Relaxed structures: Ta15Ru

In Ta15Ru, every Ta atom was replaced by Ti, Zr, Mo or Hf. Each began in the structure of Ta15Ru, and the atoms and the lattice relaxed within its symmetry.

Ta15Ru (Pm-3m), relaxed in SG4 (VASP):
{"group": "Pm-3m", "cell": {"a": 6.534}, "sites": [["Ru", "1b", 0.5, 0.5, 0.5], ["Ta", "1a", 0, 0, 0], ["Ta", "3c", 0, 0.5, 0.5], ["Ta", "3d", 0, 0, 0.5], ["Ta", "8g", 0.2538, 0.2538, 0.2538]]}

Ti15Ru (Pm-3m), unstable to distortion according to a learned potential, relaxed in PBEsol (VASP):
{"group": "Pm-3m", "cell": {"a": 6.377}, "sites": [["Ru", "1b", 0.5, 0.5, 0.5], ["Ti", "1a", 0, 0, 0], ["Ti", "3c", 0, 0.5, 0.5], ["Ti", "3d", 0, 0, 0.5], ["Ti", "8g", 0.2646, 0.2646, 0.2646]]}

Ti15Ru (Pm-3m), unstable to distortion according to a learned potential, relaxed in SG4 (VASP):
{"group": "Pm-3m", "cell": {"a": 6.394}, "sites": [["Ru", "1b", 0.5, 0.5, 0.5], ["Ti", "1a", 0, 0, 0], ["Ti", "3c", 0, 0.5, 0.5], ["Ti", "3d", 0, 0, 0.5], ["Ti", "8g", 0.2649, 0.2649, 0.2649]]}

Zr15Ru (Pm-3m), relaxed in PBEsol (VASP):
{"group": "Pm-3m", "cell": {"a": 6.999}, "sites": [["Ru", "1b", 0.5, 0.5, 0.5], ["Zr", "1a", 0, 0, 0], ["Zr", "3c", 0, 0.5, 0.5], ["Zr", "3d", 0, 0, 0.5], ["Zr", "8g", 0.2684, 0.2684, 0.2684]]}

Zr15Ru (Pm-3m), relaxed in SG4 (VASP):
{"group": "Pm-3m", "cell": {"a": 7.015}, "sites": [["Ru", "1b", 0.5, 0.5, 0.5], ["Zr", "1a", 0, 0, 0], ["Zr", "3c", 0, 0.5, 0.5], ["Zr", "3d", 0, 0, 0.5], ["Zr", "8g", 0.2687, 0.2687, 0.2687]]}

Mo15Ru (Pm-3m), relaxed in PBEsol (VASP):
{"group": "Pm-3m", "cell": {"a": 6.246}, "sites": [["Mo", "1a", 0, 0, 0], ["Mo", "3c", 0, 0.5, 0.5], ["Mo", "3d", 0, 0, 0.5], ["Mo", "8g", 0.2479, 0.2479, 0.2479], ["Ru", "1b", 0.5, 0.5, 0.5]]}

Mo15Ru (Pm-3m), relaxed in SG4 (VASP):
{"group": "Pm-3m", "cell": {"a": 6.247}, "sites": [["Mo", "1a", 0, 0, 0], ["Mo", "3c", 0, 0.5, 0.5], ["Mo", "3d", 0, 0, 0.5], ["Mo", "8g", 0.248, 0.248, 0.248], ["Ru", "1b", 0.5, 0.5, 0.5]]}

Hf15Ru (Pm-3m), unstable to distortion according to a learned potential, relaxed in PBEsol (VASP):
{"group": "Pm-3m", "cell": {"a": 6.924}, "sites": [["Hf", "1a", 0, 0, 0], ["Hf", "3c", 0, 0.5, 0.5], ["Hf", "3d", 0, 0, 0.5], ["Hf", "8g", 0.2693, 0.2693, 0.2693], ["Ru", "1b", 0.5, 0.5, 0.5]]}

Hf15Ru (Pm-3m), unstable to distortion according to a learned potential, relaxed in SG4 (VASP):
{"group": "Pm-3m", "cell": {"a": 6.945}, "sites": [["Hf", "1a", 0, 0, 0], ["Hf", "3c", 0, 0.5, 0.5], ["Hf", "3d", 0, 0, 0.5], ["Hf", "8g", 0.2696, 0.2696, 0.2696], ["Ru", "1b", 0.5, 0.5, 0.5]]}

Mo15Ru (Pm-3m), held on the lattice of Ta15Ru, relaxed in r2SCAN (VASP):
{"group": "Pm-3m", "cell": {"a": 6.575}, "sites": [["Mo", "1a", 0, 0, 0], ["Mo", "3c", 0, 0.5, 0.5], ["Mo", "3d", 0, 0, 0.5], ["Mo", "8g", 0.2482, 0.2482, 0.2482], ["Ru", "1b", 0.5, 0.5, 0.5]]}

Mo15Ru (Pm-3m), held on the lattice of Ta15Ru, relaxed in PBEsol (VASP):
{"group": "Pm-3m", "cell": {"a": 6.525}, "sites": [["Mo", "1a", 0, 0, 0], ["Mo", "3c", 0, 0.5, 0.5], ["Mo", "3d", 0, 0, 0.5], ["Mo", "8g", 0.2477, 0.2477, 0.2477], ["Ru", "1b", 0.5, 0.5, 0.5]]}

Mo15Ru (Pm-3m), held on the lattice of Ta15Ru, relaxed in SG4 (VASP):
{"group": "Pm-3m", "cell": {"a": 6.534}, "sites": [["Mo", "1a", 0, 0, 0], ["Mo", "3c", 0, 0.5, 0.5], ["Mo", "3d", 0, 0, 0.5], ["Mo", "8g", 0.2479, 0.2479, 0.2479], ["Ru", "1b", 0.5, 0.5, 0.5]]}
